Relaxed structures from a DFT study of interstitial N inside the layer in free-standing monolayer WSi2N4

They can include metastable forms and reference structures, such as a clean host or a free molecule. Learned potentials proposed many of the starting structures, and made any amorphous part.

A slab (N145Si72W36, charge +2, net moment 1 μB), relaxed in r2SCAN+rVV10:
253
Lattice="17.354 0 0 -8.677 15.029 0 0 0 23" pbc="T T F"
N 5.683 13.308 7.864
N 8.778 13.308 7.864
Si 7.231 14.082 8.037
N 1.447 0.829 8.147
N 7.231 0.833 8.15
N 13.015 0.829 8.147
N 15.908 0.768 8.135
N 5.784 3.338 8.149
N 8.678 3.338 8.149
N 4.336 5.84 8.149
N 7.231 5.842 8.144
N 10.126 5.84 8.149
N 2.882 8.334 8.148
N 5.783 8.348 8.144
N 8.679 8.348 8.144
N 11.579 8.334 8.148
N -4.327 10.842 8.148
N -1.446 10.844 8.15
N 1.435 10.842 8.148
N 4.312 10.83 8.137
N 10.15 10.83 8.138
N 7.231 10.864 8.135
N 4.339 0.832 8.152
N 10.123 0.832 8.152
N -0.007 3.307 8.177
N 2.889 3.334 8.155
N 11.572 3.334 8.155
N 14.469 3.307 8.177
N -1.446 5.822 8.163
N 1.439 5.827 8.155
N 13.022 5.827 8.155
N -2.888 8.334 8.153
N -0.004 8.334 8.153
N -5.766 13.349 8.152
N 2.874 13.349 8.152
N -2.888 13.354 8.151
N -0.004 13.354 8.151
Si 2.899 1.669 8.636
Si 5.787 1.67 8.632
Si 8.675 1.67 8.632
Si 11.563 1.669 8.636
Si 1.443 4.162 8.643
Si 4.339 4.171 8.633
Si 7.231 4.172 8.629
Si 10.123 4.171 8.633
Si 13.019 4.162 8.643
Si -2.889 6.666 8.64
Si -0.003 6.666 8.64
Si 2.886 6.665 8.632
Si 5.784 6.672 8.625
Si 8.678 6.672 8.626
Si 11.576 6.665 8.632
Si -4.33 9.171 8.631
Si -1.446 9.174 8.635
Si 1.437 9.172 8.631
Si 4.325 9.161 8.626
Si 7.231 9.177 8.618
Si 10.137 9.161 8.626
Si -5.763 11.677 8.627
Si -2.885 11.683 8.632
Si -0.007 11.683 8.632
Si 2.871 11.678 8.627
Si 5.752 11.669 8.564
Si 8.71 11.669 8.564
Si -7.215 14.185 8.584
Si -4.326 14.193 8.634
Si -1.446 14.193 8.633
Si 1.433 14.193 8.634
Si 4.323 14.185 8.584
Si 0.008 1.641 8.66
Si 14.454 1.641 8.66
Si -1.446 4.159 8.655
N 7.231 13.502 9.71
N 5.717 11.667 10.341
N 8.745 11.665 10.342
N -7.278 14.189 10.348
N 4.386 14.189 10.348
N -0.003 1.675 10.404
N 2.886 1.672 10.375
N 5.784 1.671 10.371
N 8.678 1.671 10.371
N 11.575 1.672 10.375
N 14.465 1.675 10.404
N -1.446 4.173 10.394
N 1.444 4.178 10.382
N 4.337 4.175 10.372
N 7.231 4.176 10.368
N 10.124 4.175 10.372
N 13.018 4.178 10.382
N -2.891 6.677 10.379
N -0.001 6.677 10.379
N 2.889 6.676 10.372
N 5.785 6.68 10.365
N 8.677 6.68 10.365
N 11.573 6.676 10.372
N -4.333 9.182 10.37
N -1.446 9.182 10.374
N 1.441 9.182 10.37
N 4.327 9.177 10.366
N 7.231 9.196 10.356
N 10.135 9.176 10.367
N -5.773 11.689 10.368
N -2.889 11.689 10.371
N -0.003 11.689 10.371
N 2.881 11.689 10.368
N -4.336 14.196 10.372
N -1.446 14.197 10.372
N 1.444 14.196 10.372
N 7.229 14.402 10.592
W 5.786 0.004 11.621
W 8.675 0.004 11.621
W 1.455 2.523 11.636
W 4.34 2.507 11.622
W 7.231 2.507 11.62
W 10.122 2.507 11.623
W 13.007 2.523 11.636
W -2.893 5.017 11.637
W 0.001 5.017 11.637
W 2.894 5.014 11.626
W 5.786 5.011 11.618
W 8.676 5.011 11.618
W 11.567 5.014 11.626
W -4.337 7.515 11.624
W -1.446 7.517 11.628
W 1.444 7.516 11.624
W 4.337 7.51 11.616
W 7.231 7.52 11.61
W 10.125 7.51 11.616
W -5.776 10.017 11.617
W -2.89 10.02 11.622
W -0.002 10.02 11.622
W 2.883 10.017 11.617
W 5.766 10.015 11.6
W 8.696 10.015 11.6
W -7.213 12.523 11.608
W -4.33 12.528 11.619
W -1.446 12.526 11.621
W 1.438 12.528 11.619
W 4.321 12.523 11.608
W 7.231 12.547 11.589
W -5.786 15.026 11.614
W 2.893 15.026 11.614
W 0.038 0.055 11.713
W 14.423 0.055 11.714
W -1.446 2.523 11.656
N 7.231 9.202 12.847
N 5.789 11.697 12.835
N 8.673 11.697 12.835
N 0.016 1.708 12.919
N 2.896 1.669 12.874
N 5.785 1.672 12.871
N 8.677 1.672 12.871
N 11.565 1.669 12.874
N 14.446 1.708 12.919
N -1.446 4.189 12.897
N 1.452 4.185 12.884
N 4.342 4.177 12.872
N 7.231 4.178 12.869
N 10.12 4.177 12.872
N 13.01 4.185 12.884
N -2.893 6.686 12.88
N 0.001 6.686 12.88
N 2.895 6.683 12.872
N 5.788 6.685 12.864
N 8.674 6.685 12.864
N 11.567 6.683 12.872
N -4.337 9.187 12.872
N -1.446 9.188 12.875
N 1.445 9.187 12.872
N 4.34 9.187 12.857
N 10.122 9.187 12.857
N -5.781 11.692 12.863
N -2.891 11.692 12.871
N -0.001 11.692 12.871
N 2.889 11.693 12.863
N -7.211 14.187 12.889
N -4.34 14.197 12.868
N -1.446 14.198 12.87
N 1.447 14.197 12.868
N 4.319 14.186 12.889
N 7.231 14.21 12.943
Si 2.899 1.675 14.617
Si 5.787 1.674 14.612
Si 8.675 1.674 14.612
Si 11.563 1.675 14.617
Si -1.446 4.191 14.638
Si 1.45 4.186 14.626
Si 4.342 4.179 14.612
Si 7.231 4.178 14.61
Si 10.119 4.179 14.612
Si 13.011 4.186 14.626
Si -2.894 6.689 14.621
Si 0.001 6.689 14.621
Si 2.896 6.686 14.612
Si 5.787 6.682 14.605
Si 8.675 6.682 14.605
Si 11.566 6.686 14.612
Si -4.338 9.189 14.611
Si -1.446 9.191 14.615
Si 1.446 9.189 14.611
Si 4.34 9.186 14.6
Si 7.231 9.189 14.594
Si 10.121 9.186 14.6
Si -5.779 11.694 14.606
Si -2.891 11.694 14.611
Si -0.002 11.694 14.611
Si 2.887 11.694 14.606
Si 5.785 11.698 14.602
Si 8.677 11.698 14.602
Si -7.222 14.196 14.638
Si -4.333 14.199 14.611
Si -1.446 14.199 14.61
Si 1.441 14.199 14.611
Si 4.329 14.196 14.639
Si 0.005 1.687 14.664
Si 14.457 1.687 14.664
Si 7.231 14.202 14.676
N 1.452 0.837 15.11
N 4.341 0.837 15.093
N 7.231 0.838 15.092
N 10.121 0.837 15.093
N 13.01 0.837 15.11
N 15.908 0.849 15.136
N 2.895 3.344 15.095
N 5.786 3.343 15.092
N 8.676 3.343 15.092
N 11.566 3.344 15.096
N 0.003 3.357 15.123
N 14.459 3.357 15.123
N 7.231 5.85 15.088
N -1.446 5.86 15.107
N 1.45 5.856 15.099
N 4.342 5.851 15.089
N 10.12 5.851 15.089
N 13.012 5.856 15.099
N -2.894 8.359 15.097
N 0.002 8.359 15.097
N 2.898 8.358 15.086
N 5.789 8.358 15.076
N 8.673 8.358 15.076
N 11.564 8.358 15.086
N -4.34 10.86 15.089
N -1.446 10.86 15.093
N 1.448 10.86 15.089
N 4.344 10.862 15.064
N 7.231 10.864 15.065
N 10.118 10.862 15.064
N -5.777 13.359 15.098
N -2.891 13.363 15.089
N -0.001 13.363 15.089
N 2.885 13.359 15.098
N 5.777 13.357 15.112
N 8.685 13.357 15.112

A slab (N145Si72W36, charge +2, net moment 1 μB), relaxed in r2SCAN+rVV10:
253
Lattice="17.354 0 0 -8.677 15.029 0 0 0 23" pbc="T T F"
N 15.943 0.896 7.932
N 8.747 13.36 7.931
N 4.355 0.839 8.094
N 7.243 0.838 8.106
N 10.134 0.838 8.116
N 13.031 0.841 8.118
N 1.471 0.85 8.059
N 5.793 3.346 8.104
N 8.684 3.343 8.111
N 11.576 3.343 8.114
N 0.014 3.375 8.079
N 2.903 3.353 8.094
N 14.468 3.36 8.099
N 10.128 5.848 8.112
N -1.44 5.862 8.101
N 1.456 5.862 8.101
N 4.347 5.855 8.106
N 7.236 5.85 8.111
N 13.02 5.852 8.107
N -2.883 8.355 8.105
N 0.009 8.36 8.107
N 2.901 8.36 8.11
N 5.793 8.359 8.116
N 8.683 8.354 8.114
N 11.578 8.351 8.107
N -4.321 10.853 8.101
N -1.433 10.858 8.107
N 1.458 10.862 8.114
N 4.35 10.864 8.125
N 7.243 10.866 8.118
N 10.143 10.851 8.099
N -5.748 13.354 8.079
N -2.873 13.36 8.101
N 0.013 13.363 8.111
N 2.906 13.366 8.126
N 5.8 13.369 8.108
Si 7.285 14.226 8.386
Si 0.02 1.698 8.503
Si -7.197 14.198 8.503
Si 2.911 1.681 8.56
Si 5.797 1.676 8.58
Si 8.685 1.674 8.591
Si 11.577 1.676 8.598
Si 14.484 1.688 8.558
Si -1.438 4.195 8.569
Si 1.46 4.194 8.571
Si 4.349 4.184 8.58
Si 7.238 4.179 8.588
Si 10.127 4.179 8.592
Si 13.019 4.185 8.588
Si -2.888 6.688 8.584
Si 0.008 6.692 8.582
Si 2.902 6.691 8.586
Si 5.792 6.686 8.591
Si 8.682 6.682 8.592
Si 11.574 6.683 8.589
Si -4.329 9.185 8.584
Si -1.438 9.19 8.586
Si 1.454 9.192 8.59
Si 4.346 9.19 8.596
Si 7.24 9.189 8.598
Si 10.133 9.183 8.588
Si -5.764 11.688 8.569
Si -2.878 11.691 8.582
Si 0.01 11.694 8.59
Si 2.9 11.695 8.601
Si 5.798 11.692 8.601
Si 8.703 11.701 8.558
Si -4.315 14.198 8.571
Si -1.433 14.198 8.586
Si 1.454 14.199 8.596
Si 4.347 14.205 8.602
N 7.558 13.631 10.165
N 6.904 14.761 10.166
N 0.008 1.691 10.268
N 2.896 1.673 10.304
N 5.786 1.672 10.322
N 8.674 1.672 10.333
N 11.556 1.677 10.34
N 14.413 1.743 10.327
N -1.448 4.19 10.315
N 1.449 4.181 10.313
N 4.34 4.176 10.322
N 7.23 4.175 10.33
N 10.119 4.178 10.334
N 13.004 4.192 10.33
N -2.892 6.685 10.326
N 0.001 6.685 10.324
N 2.893 6.68 10.328
N 5.784 6.677 10.332
N 8.677 6.676 10.334
N 11.57 6.681 10.331
N -4.334 9.183 10.326
N -1.444 9.187 10.328
N 1.448 9.186 10.332
N 4.333 9.176 10.337
N 7.229 9.171 10.339
N 10.132 9.167 10.33
N 8.715 11.612 10.327
N -5.773 11.682 10.315
N -2.888 11.689 10.324
N 0.002 11.691 10.332
N 2.891 11.689 10.342
N -7.209 14.191 10.268
N -4.332 14.194 10.313
N -1.446 14.196 10.328
N 1.435 14.195 10.338
N 5.774 11.655 10.353
N 4.302 14.203 10.353
W 0.003 0.003 11.498
W 1.442 2.505 11.542
W -5.787 15.027 11.542
W 5.782 0.002 11.569
W 8.666 0.002 11.582
W 11.536 0.004 11.593
W 14.354 0.06 11.635
W -1.454 2.533 11.555
W 4.335 2.504 11.564
W 7.225 2.506 11.576
W 10.111 2.511 11.584
W 12.992 2.538 11.583
W -2.897 5.02 11.573
W 0.001 5.014 11.565
W 2.891 5.008 11.569
W 5.782 5.006 11.576
W 8.673 5.008 11.581
W 11.562 5.018 11.582
W -4.338 7.516 11.577
W -1.446 7.517 11.574
W 1.445 7.514 11.575
W 4.335 7.506 11.582
W 7.229 7.503 11.583
W 10.126 7.506 11.582
W -5.778 10.012 11.573
W -2.891 10.02 11.574
W -0.001 10.02 11.578
W 2.888 10.015 11.586
W 5.771 9.99 11.592
W 8.693 9.984 11.582
W 7.228 12.402 11.634
W -7.212 12.505 11.554
W -4.335 12.524 11.565
W -1.448 12.525 11.575
W 1.439 12.524 11.586
W 4.328 12.519 11.59
N -0.019 1.656 12.777
N 2.878 1.663 12.797
N 5.775 1.669 12.817
N 8.666 1.672 12.828
N 11.553 1.681 12.835
N 14.455 1.727 12.836
N -1.446 4.18 12.811
N 1.442 4.164 12.806
N 4.332 4.168 12.817
N 7.225 4.172 12.826
N 10.117 4.178 12.83
N 13.009 4.193 12.832
N -2.891 6.683 12.824
N -0.001 6.677 12.818
N 2.887 6.671 12.823
N 5.781 6.671 12.828
N 8.676 6.674 12.83
N 11.571 6.682 12.83
N -4.336 9.185 12.824
N -1.447 9.185 12.823
N 1.442 9.18 12.827
N 4.327 9.169 12.837
N 7.231 9.166 12.835
N 10.135 9.172 12.832
N -5.781 11.689 12.811
N -2.896 11.691 12.818
N -0.007 11.689 12.827
N 2.886 11.686 12.836
N 8.722 11.656 12.836
N -7.253 14.186 12.777
N -4.35 14.197 12.806
N -1.457 14.195 12.823
N 1.426 14.193 12.838
N 7.217 14.187 12.771
N 5.753 11.654 12.853
N 4.291 14.185 12.853
Si -0.011 1.663 14.531
Si 2.884 1.666 14.54
Si 1.441 4.167 14.547
Si -7.243 14.19 14.53
Si -4.348 14.195 14.547
Si 7.221 14.189 14.527
Si 5.776 1.669 14.559
Si 8.668 1.67 14.57
Si 11.557 1.674 14.576
Si 14.451 1.68 14.581
Si -1.452 4.175 14.557
Si 4.332 4.169 14.559
Si 7.225 4.172 14.567
Si 10.117 4.176 14.572
Si 13.009 4.182 14.574
Si -2.895 6.681 14.566
Si -0.004 6.676 14.56
Si 2.886 6.672 14.565
Si 5.779 6.673 14.57
Si 8.674 6.675 14.572
Si 11.568 6.68 14.572
Si -4.34 9.183 14.566
Si -1.45 9.183 14.565
Si 1.439 9.179 14.569
Si 4.329 9.175 14.58
Si 7.228 9.173 14.575
Si 10.125 9.177 14.574
Si -5.788 11.686 14.557
Si -2.898 11.689 14.56
Si -0.009 11.687 14.569
Si 2.881 11.684 14.58
Si 5.773 11.676 14.592
Si 8.68 11.677 14.581
Si -1.457 14.194 14.565
Si 1.433 14.192 14.58
Si 4.32 14.191 14.593
N 1.433 0.828 15.003
N 4.325 0.833 15.028
N 7.22 0.834 15.044
N 15.9 0.828 15.013
N -0.007 3.326 15.014
N 2.884 3.331 15.028
N 5.777 3.336 15.041
N 8.671 3.339 15.049
N -1.449 5.841 15.038
N 1.439 5.833 15.036
N 4.331 5.837 15.044
N 7.227 5.841 15.049
N -2.895 8.349 15.045
N -0.007 8.344 15.044
N -4.344 10.855 15.038
N -1.456 10.853 15.044
N -5.801 13.361 15.014
N -2.907 13.36 15.036
N 5.781 13.358 15.034
N 8.666 13.357 15.012
N 10.114 0.835 15.054
N 13.009 0.839 15.053
N 11.565 3.344 15.053
N 14.458 3.348 15.054
N 10.122 5.845 15.051
N 13.015 5.849 15.052
N 2.882 8.34 15.051
N 5.779 8.343 15.054
N 8.677 8.345 15.053
N 11.571 8.348 15.052
N 1.435 10.849 15.05
N 4.326 10.846 15.069
N 7.23 10.848 15.052
N 10.127 10.849 15.053
N -0.014 13.357 15.051
N 2.877 13.354 15.069

A slab (N145Si72W36, charge +2, net moment 3 μB), relaxed in r2SCAN+rVV10:
253
Lattice="17.354 0 0 -8.677 15.029 0 0 0 23" pbc="T T F"
N 5.669 13.324 7.831
N 8.793 13.324 7.83
Si 7.231 14.143 7.96
N 15.908 0.838 8.066
N 1.449 0.839 8.172
N 4.34 0.835 8.191
N 7.231 0.835 8.191
N 10.121 0.835 8.191
N 13.012 0.839 8.172
N -0.002 3.328 8.206
N 2.893 3.34 8.191
N 5.785 3.342 8.19
N 8.677 3.342 8.19
N 11.569 3.34 8.191
N 14.464 3.328 8.206
N -1.446 5.835 8.199
N 1.445 5.84 8.195
N 4.339 5.847 8.192
N 7.231 5.848 8.19
N 10.123 5.847 8.192
N 13.017 5.84 8.195
N -2.891 8.344 8.196
N -0.001 8.344 8.196
N 2.891 8.347 8.195
N 11.571 8.347 8.195
N 5.786 8.357 8.193
N 8.676 8.357 8.193
N -4.334 10.849 8.195
N -1.446 10.85 8.194
N 1.441 10.849 8.195
N 4.331 10.851 8.199
N 7.231 10.874 8.181
N 10.131 10.851 8.199
N -5.764 13.354 8.192
N -2.888 13.357 8.193
N -0.004 13.357 8.193
N 2.872 13.354 8.192
Si 5.777 11.714 8.625
Si 8.685 11.714 8.626
Si -7.225 14.188 8.602
Si 4.332 14.188 8.602
Si 0.004 1.654 8.667
Si 2.897 1.672 8.668
Si 5.786 1.672 8.669
Si 8.675 1.672 8.669
Si 11.565 1.672 8.668
Si 14.458 1.654 8.667
Si -1.446 4.169 8.683
Si 1.446 4.171 8.675
Si 4.34 4.177 8.67
Si 7.231 4.178 8.668
Si 10.122 4.177 8.67
Si 13.015 4.171 8.675
Si -2.892 6.675 8.676
Si -0.001 6.675 8.676
Si 2.891 6.677 8.673
Si 5.785 6.683 8.669
Si 8.676 6.683 8.67
Si 11.57 6.677 8.673
Si -4.336 9.18 8.674
Si -1.446 9.18 8.674
Si 1.444 9.18 8.674
Si 4.335 9.183 8.675
Si 7.231 9.195 8.669
Si 10.126 9.183 8.675
Si -5.775 11.685 8.673
Si -2.889 11.687 8.673
Si -0.003 11.687 8.673
Si 2.883 11.685 8.673
Si -4.329 14.194 8.673
Si -1.446 14.194 8.672
Si 1.436 14.194 8.673
N 7.232 13.621 9.566
N -0.017 1.647 10.416
N 14.479 1.647 10.416
N 2.886 1.668 10.408
N 5.784 1.671 10.41
N 8.678 1.671 10.41
N 11.576 1.668 10.408
N -1.446 4.168 10.424
N 1.445 4.174 10.416
N 4.338 4.174 10.411
N 7.231 4.176 10.41
N 10.124 4.174 10.411
N 13.017 4.174 10.416
N -2.892 6.677 10.417
N -0.001 6.677 10.417
N 2.892 6.678 10.414
N 5.785 6.682 10.411
N 8.677 6.682 10.411
N 11.57 6.678 10.414
N -4.338 9.183 10.416
N -1.446 9.183 10.416
N 1.445 9.183 10.416
N 4.334 9.182 10.415
N 7.231 9.195 10.41
N 10.127 9.182 10.415
N -5.783 11.69 10.416
N -2.892 11.689 10.414
N 0 11.689 10.414
N 2.89 11.69 10.416
N 5.762 11.702 10.406
N 8.7 11.701 10.407
N -7.284 14.181 10.378
N -4.337 14.194 10.412
N -1.446 14.196 10.413
N 1.445 14.194 10.412
N 4.391 14.181 10.378
N 7.23 14.235 10.656
W -5.79 15.024 11.647
W 2.898 15.024 11.647
W 0.029 0.024 11.736
W 5.783 0.002 11.659
W 8.678 0.002 11.659
W 14.432 0.024 11.736
W -1.446 2.505 11.674
W 1.446 2.508 11.66
W 4.337 2.503 11.657
W 7.231 2.506 11.657
W 10.124 2.503 11.657
W 13.016 2.508 11.66
W -2.893 5.009 11.666
W 0.001 5.009 11.666
W 2.893 5.009 11.661
W 5.785 5.01 11.657
W 8.677 5.01 11.657
W 11.568 5.009 11.661
W -4.338 7.513 11.662
W -1.446 7.514 11.664
W 1.446 7.513 11.662
W 4.338 7.513 11.661
W 7.231 7.517 11.657
W 10.123 7.513 11.661
W -5.782 10.018 11.663
W -2.892 10.019 11.662
W 0 10.019 11.662
W 2.89 10.019 11.663
W 5.776 10.017 11.656
W 8.686 10.017 11.656
W -7.227 12.523 11.661
W -4.337 12.526 11.661
W -1.446 12.526 11.66
W 1.445 12.526 11.661
W 4.335 12.523 11.66
W 7.231 12.49 11.739
N 0.01 1.692 12.938
N 2.891 1.665 12.902
N 5.783 1.671 12.904
N 8.678 1.671 12.904
N 11.571 1.665 12.902
N 14.452 1.692 12.938
N -1.446 4.176 12.917
N 1.448 4.174 12.91
N 4.339 4.173 12.905
N 7.231 4.175 12.904
N 10.122 4.173 12.905
N 13.014 4.174 12.91
N -2.893 6.679 12.911
N 0.001 6.679 12.91
N 2.893 6.678 12.907
N 5.787 6.68 12.905
N 8.675 6.68 12.905
N 11.568 6.678 12.908
N -4.338 9.184 12.909
N -1.446 9.185 12.909
N 1.445 9.184 12.909
N 4.338 9.183 12.908
N 7.231 9.189 12.904
N 10.124 9.183 12.908
N -5.782 11.69 12.91
N -2.892 11.691 12.907
N -0.001 11.691 12.907
N 2.89 11.69 12.91
N 5.772 11.674 12.93
N 8.69 11.674 12.93
N -7.214 14.187 12.928
N -4.343 14.197 12.903
N -1.446 14.197 12.905
N 1.451 14.197 12.903
N 4.321 14.187 12.927
N 7.231 14.201 12.986
Si 2.895 1.67 14.647
Si 5.785 1.671 14.646
Si 8.676 1.671 14.646
Si 11.567 1.67 14.647
Si 4.34 4.174 14.647
Si 7.231 4.175 14.647
Si 10.122 4.174 14.647
Si 2.893 6.679 14.649
Si 5.785 6.678 14.647
Si 8.676 6.678 14.647
Si 11.569 6.679 14.649
Si 7.231 9.182 14.648
Si -2.891 11.69 14.649
Si -0.002 11.69 14.649
Si -4.336 14.194 14.647
Si -1.446 14.196 14.646
Si 1.444 14.194 14.647
Si 0.002 1.678 14.684
Si 14.46 1.678 14.684
Si -1.446 4.18 14.661
Si 1.448 4.178 14.653
Si 13.014 4.178 14.653
Si -2.893 6.681 14.653
Si 0 6.681 14.653
Si -4.337 9.184 14.651
Si -1.446 9.185 14.651
Si 1.444 9.184 14.651
Si 4.336 9.181 14.651
Si 10.125 9.181 14.651
Si -5.779 11.688 14.654
Si 2.887 11.688 14.654
Si 5.778 11.685 14.681
Si 8.684 11.685 14.681
Si -7.224 14.191 14.675
Si 4.331 14.191 14.675
Si 7.231 14.197 14.716
N 1.45 0.835 15.14
N 4.339 0.835 15.124
N 7.231 0.836 15.125
N 10.122 0.835 15.124
N 13.012 0.835 15.14
N 0.001 3.349 15.146
N 2.893 3.339 15.125
N 5.785 3.34 15.125
N 8.676 3.34 15.125
N 11.568 3.339 15.125
N 14.46 3.349 15.146
N -1.446 5.849 15.133
N 1.447 5.846 15.129
N 4.339 5.844 15.126
N 7.231 5.844 15.126
N 10.122 5.844 15.126
N 13.014 5.846 15.129
N 2.891 8.348 15.128
N 5.785 8.349 15.125
N 8.677 8.349 15.125
N 11.57 8.348 15.128
N -2.892 8.35 15.13
N 0 8.35 15.13
N 4.331 10.85 15.138
N 10.131 10.85 15.138
N -4.335 10.853 15.129
N -1.446 10.855 15.129
N 1.443 10.853 15.129
N 7.231 10.852 15.139
N -5.777 13.356 15.138
N -2.891 13.36 15.124
N -0.001 13.36 15.124
N 2.885 13.356 15.138
N 15.908 0.847 15.17
N 5.776 13.355 15.164
N 8.686 13.355 15.164

A slab (N145Si72W36, net moment 1 μB), relaxed in r2SCAN+rVV10:
253
Lattice="17.354 0 0 -8.677 15.029 0 0 0 23" pbc="T T F"
N 5.659 13.365 7.846
N 8.829 13.367 7.763
Si 7.242 14.198 7.97
N 15.905 0.894 8.052
N 4.344 0.842 8.228
N 7.231 0.841 8.23
N 10.118 0.842 8.228
N 1.456 0.861 8.195
N 13.006 0.856 8.198
N 0.002 3.35 8.233
N 2.898 3.354 8.226
N 5.787 3.351 8.23
N 8.675 3.351 8.23
N 11.564 3.354 8.227
N 14.457 3.351 8.232
N -1.448 5.852 8.233
N 1.451 5.856 8.233
N 4.344 5.861 8.236
N 7.232 5.862 8.238
N 10.117 5.862 8.237
N 13.008 5.859 8.234
N -2.898 8.358 8.238
N 0.001 8.357 8.236
N 2.902 8.368 8.243
N 5.79 8.374 8.249
N 11.554 8.374 8.247
N -4.347 10.863 8.244
N -1.448 10.858 8.236
N 1.448 10.861 8.24
N 7.228 10.889 8.238
N -5.756 13.365 8.229
N -2.886 13.363 8.234
N -0.005 13.363 8.233
N 2.868 13.364 8.23
N 8.672 8.375 8.251
N 4.356 10.885 8.274
N 10.086 10.901 8.292
Si -7.228 14.201 8.614
Si 4.335 14.202 8.638
Si 0.003 1.67 8.693
Si 2.899 1.682 8.712
Si 5.787 1.679 8.721
Si 8.675 1.679 8.721
Si 11.563 1.682 8.713
Si 14.457 1.671 8.692
Si -1.447 4.182 8.722
Si 1.45 4.185 8.721
Si 4.343 4.189 8.722
Si 7.231 4.189 8.724
Si 10.119 4.19 8.723
Si 13.01 4.187 8.721
Si -2.896 6.688 8.726
Si 0.001 6.687 8.726
Si 2.898 6.695 8.727
Si 5.788 6.702 8.731
Si 8.674 6.703 8.733
Si 11.561 6.7 8.729
Si -4.346 9.195 8.733
Si -1.448 9.189 8.728
Si 1.449 9.192 8.731
Si 4.349 9.213 8.742
Si 7.232 9.225 8.739
Si 10.107 9.227 8.747
Si -5.799 11.701 8.738
Si -2.897 11.693 8.728
Si -0.001 11.693 8.727
Si 2.896 11.699 8.735
Si 5.817 11.775 8.722
Si 8.616 11.82 8.745
Si -4.328 14.2 8.725
Si -1.446 14.199 8.725
Si 1.437 14.2 8.725
N 7.332 13.536 9.481
N -0.024 1.629 10.436
N 14.486 1.632 10.434
N 2.887 1.665 10.446
N 11.576 1.666 10.446
N -7.288 14.163 10.401
N 4.391 14.168 10.41
N 5.785 1.671 10.455
N 8.678 1.671 10.455
N -1.446 4.167 10.457
N 1.445 4.173 10.454
N 4.339 4.176 10.457
N 7.231 4.179 10.459
N 10.124 4.177 10.457
N 13.017 4.173 10.455
N -2.892 6.678 10.461
N 0 6.678 10.46
N 2.893 6.681 10.463
N 5.785 6.685 10.467
N 8.677 6.685 10.468
N 11.569 6.682 10.465
N -4.338 9.184 10.469
N -1.446 9.183 10.463
N 1.446 9.184 10.466
N 4.338 9.184 10.476
N 7.233 9.197 10.48
N 10.124 9.184 10.483
N -5.784 11.69 10.477
N -2.892 11.689 10.463
N 0 11.689 10.462
N 2.892 11.689 10.472
N 5.802 11.713 10.499
N 8.665 11.696 10.523
N -4.335 14.191 10.458
N -1.445 14.196 10.46
N 1.445 14.192 10.457
N 7.24 14.026 10.665
W 5.783 0.001 11.707
W 8.68 0.001 11.707
W 1.439 2.495 11.693
W 4.334 2.501 11.702
W 7.231 2.505 11.706
W 10.128 2.502 11.702
W 13.024 2.496 11.694
W 15.909 2.488 11.699
W 0 5.003 11.706
W 2.891 5.005 11.707
W 5.784 5.009 11.711
W 8.678 5.009 11.711
W 11.572 5.006 11.708
W 14.463 5.004 11.706
W -4.336 7.511 11.715
W -1.446 7.511 11.711
W 1.445 7.511 11.713
W 4.336 7.512 11.719
W 7.231 7.515 11.721
W 10.127 7.511 11.722
W -5.78 10.016 11.726
W -2.891 10.017 11.715
W -0.001 10.018 11.714
W 2.889 10.016 11.721
W 5.776 10.013 11.731
W 8.688 10.008 11.74
W -4.336 12.523 11.716
W -1.446 12.524 11.711
W 1.446 12.523 11.714
W 4.34 12.517 11.723
W 10.125 12.515 11.73
W -8.664 15.013 11.746
W -5.796 15.017 11.686
W 2.905 15.018 11.688
W 5.779 15.014 11.738
W 7.234 12.451 11.885
N 2.884 1.659 12.944
N 11.579 1.66 12.945
N 0.002 1.669 12.962
N 5.782 1.67 12.955
N 8.681 1.67 12.955
N 14.463 1.667 12.96
N -1.445 4.163 12.953
N 1.444 4.163 12.952
N 4.336 4.168 12.956
N 7.231 4.172 12.96
N 10.127 4.168 12.957
N 13.02 4.163 12.952
N -2.89 6.672 12.961
N -0.001 6.672 12.96
N 2.889 6.672 12.963
N 5.784 6.675 12.967
N 8.678 6.674 12.968
N 11.575 6.671 12.965
N -4.332 9.179 12.97
N -1.445 9.18 12.965
N 1.442 9.179 12.967
N 4.329 9.176 12.978
N 7.229 9.174 12.983
N 10.136 9.173 12.984
N 5.736 11.65 13.028
N 8.726 11.649 13.036
N -5.774 11.686 12.977
N -2.889 11.689 12.964
N -0.001 11.689 12.963
N 2.885 11.686 12.972
N -7.219 14.191 12.972
N -4.346 14.198 12.954
N -1.445 14.197 12.957
N 1.455 14.197 12.953
N 4.332 14.191 12.968
N 7.233 14.19 13.032
Si 0 1.666 14.7
Si 2.891 1.664 14.681
Si 5.784 1.667 14.689
Si 8.679 1.668 14.689
Si 11.572 1.664 14.682
Si 14.464 1.665 14.699
Si -1.445 4.168 14.689
Si 1.445 4.167 14.687
Si 4.338 4.169 14.69
Si 7.231 4.171 14.694
Si 10.125 4.169 14.691
Si 13.018 4.167 14.687
Si -2.89 6.671 14.695
Si 0 6.671 14.694
Si 2.89 6.671 14.697
Si 5.783 6.673 14.701
Si 8.679 6.673 14.702
Si 11.574 6.67 14.699
Si -4.333 9.176 14.704
Si -1.445 9.178 14.698
Si 1.443 9.176 14.701
Si 4.332 9.175 14.713
Si 7.231 9.175 14.717
Si 10.132 9.175 14.719
Si -5.777 11.68 14.712
Si -2.889 11.685 14.697
Si -0.001 11.685 14.696
Si 2.887 11.68 14.708
Si -7.226 14.186 14.711
Si -4.338 14.191 14.689
Si -1.445 14.193 14.69
Si 1.447 14.191 14.688
Si 4.336 14.187 14.707
Si 5.773 11.674 14.756
Si 8.69 11.673 14.762
Si 7.232 14.188 14.754
N 1.448 0.831 15.187
N 4.337 0.832 15.178
N 7.232 0.834 15.182
N 10.126 0.832 15.178
N 13.016 0.831 15.185
N 15.909 0.84 15.214
N 0.001 3.336 15.185
N 2.891 3.331 15.177
N 5.784 3.336 15.185
N 8.678 3.336 15.185
N 11.572 3.331 15.178
N 14.463 3.335 15.184
N -1.445 5.835 15.185
N 1.445 5.834 15.185
N 4.336 5.836 15.189
N 7.231 5.839 15.193
N 10.126 5.836 15.19
N 13.019 5.833 15.186
N -2.888 8.339 15.193
N -0.002 8.339 15.192
N 2.885 8.337 15.197
N 5.781 8.341 15.203
N 8.681 8.341 15.204
N 11.579 8.336 15.201
N -4.329 10.846 15.198
N -1.445 10.849 15.191
N 1.44 10.847 15.195
N 4.32 10.839 15.232
N 7.23 10.842 15.233
N 10.143 10.839 15.237
N -5.778 13.354 15.197
N -2.891 13.358 15.183
N 0.001 13.358 15.182
N 2.888 13.354 15.193
N 5.776 13.352 15.229
N 8.688 13.353 15.232
